Relaxed crystal structures

VTeI (F-43m), relaxed in r2SCAN:
{"group": "F-43m", "cell": {"a": 11.254}, "sites": [["V", "16e", 0.1117, 0.1117, 0.1117], ["Te", "16e", 0.8735, 0.8735, 0.8735], ["I", "16e", 0.3696, 0.3696, 0.3696]]}

VI3 (R-3), relaxed in r2SCAN:
{"group": "R-3", "cell": {"a": 7.103, "c": 20.653}, "sites": [["V", "6c", 0, 0, 0.3334], ["I", "18f", 0.367, 0.0005, 0.077]]}

CsVI3 (P63/mmc), relaxed in r2SCAN:
{"group": "P6_3/mmc", "cell": {"a": 8.239, "c": 6.815}, "sites": [["Cs", "2d", "1/3", "2/3", 0.75], ["V", "2a", 0, 0, 0], ["I", "6h", 0.1609, 0.3218, 0.25]]}

VI2 (Fd-3m), relaxed in r2SCAN:
{"group": "Fd-3m", "origin": 2, "cell": {"a": 11.709}, "sites": [["V", "16d", 0.5, 0.5, 0.5], ["I", "32e", 0.2556, 0.2556, 0.2556]]}

VI2 (Pnnm), relaxed in r2SCAN:
{"group": "Pnnm", "cell": {"a": 6.925, "b": 6.535, "c": 4.22}, "sites": [["V", "2a", 0, 0, 0], ["I", "4g", 0.337, 0.2646, 0]]}

VI2 (Pbcn), relaxed in r2SCAN:
{"group": "Pbcn", "cell": {"a": 6.544, "b": 8.09, "c": 7.166}, "sites": [["V", "4c", 0, 0.1356, 0.25], ["I", "8d", 0.2562, 0.3858, 0.4216]]}

VI2 (Pnma), relaxed in r2SCAN:
{"group": "Pbnm", "cell": {"a": 6.72, "b": 13.989, "c": 4.163}, "sites": [["V", "4c", 0.006, 0.1289, 0.25], ["I", "4c", 0.2625, 0.2945, 0.25], ["I", "4c", 0.7683, 0.9586, 0.25]]}

VIBr (Pnma), relaxed in r2SCAN:
{"group": "Pbnm", "cell": {"a": 6.424, "b": 13.359, "c": 4.031}, "sites": [["V", "4c", 0.0076, 0.1359, 0.25], ["Br", "4c", 0.2826, 0.2882, 0.25], ["I", "4c", 0.756, 0.9594, 0.25]]}

VIBr (Pca21), relaxed in r2SCAN:
{"group": "Pca2_1", "cell": {"a": 7.814, "b": 6.265, "c": 6.925}, "sites": [["V", "4a", 0.8857, 0.7317, 0.25], ["I", "4a", 0.1364, 0.0047, 0.4226], ["Br", "4a", 0.1347, 0.4923, 0.0799]]}

VIBr (Pna21), relaxed in r2SCAN:
{"group": "Pna2_1", "cell": {"a": 6.918, "b": 7.799, "c": 6.293}, "sites": [["V", "4a", 0.237, 0.8857, 0.007], ["I", "4a", 0.4319, 0.1392, 0.2457], ["Br", "4a", 0.0871, 0.1333, 0.7341]]}

V2IBr3 (Pc), relaxed in r2SCAN:
{"group": "Pn", "cell": {"a": 7.632, "b": 6.776, "c": 6.186, "beta": 87.82}, "sites": [["V", "2a", 0.886, 0.9976, 0.003], ["V", "2a", 0.1125, 0.5109, 0.5118], ["I", "2a", 0.1403, 0.1784, 0.2479], ["Br", "2a", 0.8644, 0.3251, 0.7634], ["Br", "2a", 0.1383, 0.8312, 0.7489], ["Br", "2a", 0.8692, 0.6643, 0.2335]]}
